Relaxed surfaces of BiPdTe (P213)

Miller indices refer to the conventional cell with roughly a = 6.7 Å. A slab's termination, or an adsorbate's site, needn't be the most stable one. Unless it was free, the lattice is the bulk crystal's, which may come from another functional.

A (211) slab (32 Bi, 32 Pd and 32 Te atoms), relaxed in r2SCAN+rVV10 with the first 40 atoms held:
96
Lattice="11.5833 0 0 0 18.9155 0 0 0 25.3809" pbc="T T F"
Bi 3.402 5.969 10.698
Te 6.27 8.285 10.658
Bi 3.402 15.427 10.698
Te 6.27 17.743 10.658
Pd 1.01 2.364 11.346
Bi 5.238 2.364 11.346
Te 8.217 2.364 11.346
Bi 11.124 4.729 11.279
Pd 0.95 7.13 11.325
Pd 1.01 11.822 11.346
Bi 5.238 11.822 11.346
Te 8.217 11.822 11.346
Bi 11.124 14.187 11.279
Pd 0.95 16.588 11.325
Te 2.409 0 11.357
Te 2.409 9.458 11.357
Te 10.132 8.266 12.024
Te 10.132 17.724 12.024
Bi 7.263 5.853 12.063
Bi 7.263 15.311 12.063
Pd 4.811 9.421 12.69
Pd 4.811 18.879 12.69
Pd 4.811 4.729 12.754
Pd 4.811 14.187 12.754
Bi 11.124 1.24 13.428
Te 2.409 3.556 13.389
Bi 11.124 10.698 13.428
Te 2.409 13.014 13.389
Bi 7.263 0 14.009
Bi 7.263 9.458 14.009
Pd 8.673 2.401 14.056
Te 10.132 4.729 14.088
Bi 1.377 7.093 14.077
Te 4.355 7.093 14.077
Pd 8.732 7.093 14.077
Pd 8.673 11.859 14.056
Te 10.132 14.187 14.088
Bi 1.377 16.551 14.077
Te 4.355 16.551 14.077
Pd 8.732 16.551 14.077
Te 9.176 3.411 7.556
Te 9.192 12.818 7.584
Pd 1.071 18.448 7.767
Bi 7.321 1.083 7.966
Bi 7.31 10.511 7.957
Te 6.182 4.759 8.486
Te 6.174 14.181 8.487
Te 0.348 6.639 8.602
Bi 9.035 7.091 8.589
Bi 3.538 9.407 8.593
Te 0.298 16.119 8.588
Bi 8.969 16.555 8.618
Bi 3.58 18.877 8.566
Pd 4.968 2.358 8.688
Pd 11.504 3.793 8.693
Pd 4.959 11.775 8.698
Pd 4.961 7.084 8.817
Pd 11.479 13.046 8.773
Pd 4.969 16.516 8.813
Bi 11.132 1.125 9.244
Te 2.524 3.516 9.221
Te 2.525 12.979 9.198
Bi 11.217 10.41 9.292
Pd 8.576 4.698 9.947
Pd 8.569 14.149 9.948
Pd 8.669 0.002 10.101
Pd 8.686 9.449 10.086
Bi 3.388 1.11 14.756
Te 6.35 3.718 14.808
Bi 3.38 10.562 14.776
Te 6.314 13.113 14.792
Pd 1.01 4.68 15.357
Pd 1.002 14.161 15.357
Pd 0.958 9.47 15.501
Pd 0.98 18.895 15.474
Bi 7.087 6.36 16.238
Te 10.27 8.101 16.168
Bi 7.165 15.637 16.152
Te 10.11 17.771 16.218
Pd 4.831 2.496 16.514
Bi 9.166 1.646 16.624
Pd 7.966 9.226 16.611
Pd 4.785 11.93 16.574
Pd 4.653 16.709 16.628
Pd 4.485 7.273 16.658
Bi 8.987 11.749 16.737
Te 6.106 0.131 16.835
Te 0.507 2.344 16.818
Te 0.378 11.821 16.817
Bi 3.338 4.755 16.929
Bi 3.343 14.276 16.99
Te 5.587 9.613 17.51
Bi 0.3 5.922 17.634
Te 2.156 8.217 17.635
Te 2.342 17.754 17.573
Bi 0.625 15.363 17.767
